Relaxed structures: AlAs/GaAs on In0.205Ga0.795As(001)

Each layer is strained to the substrate's lattice, and an alloy is one quasirandom cell.

Bulk AlAs, strained in its (001) plane (AlAs), relaxed in r2SCAN+rVV10:
{"group": "I-4m2", "cell": {"a": 4.059, "c": 5.595}, "sites": [["Al", "2a", 0, 0, 0], ["As", "2d", 0, 0.5, 0.75]]}

Bulk GaAs, strained in its (001) plane (GaAs), relaxed in r2SCAN+rVV10:
{"group": "I-4m2", "cell": {"a": 4.059, "c": 5.573}, "sites": [["As", "2d", 0, 0.5, 0.75], ["Ga", "2a", 0, 0, 0]]}

A superlattice of the two layers (6 Al, 12 As and 6 Ga atoms), relaxed in r2SCAN:
24
Lattice="4.0588 0 0 0 4.0588 0 0 0 33.5048" pbc="T T T"
Al 0 0 0.707
As 2.029 0 2.104
Al 2.029 2.029 3.502
As 0 2.029 4.9
Al 0 0 6.298
As 2.029 0 7.696
Al 2.029 2.029 9.094
As 0 2.029 10.492
Al 0 0 11.89
As 2.029 0 13.288
Al 2.029 2.029 14.685
As 0 2.029 16.076
Ga 0 0 17.477
As 2.029 0 18.871
Ga 2.029 2.029 20.264
As 0 2.029 21.658
Ga 0 0 23.051
As 2.029 0 24.445
Ga 2.029 2.029 25.839
As 0 2.029 27.233
Ga 0 0 28.628
As 2.029 0 30.022
Ga 2.029 2.029 31.418
As 0 2.029 32.821
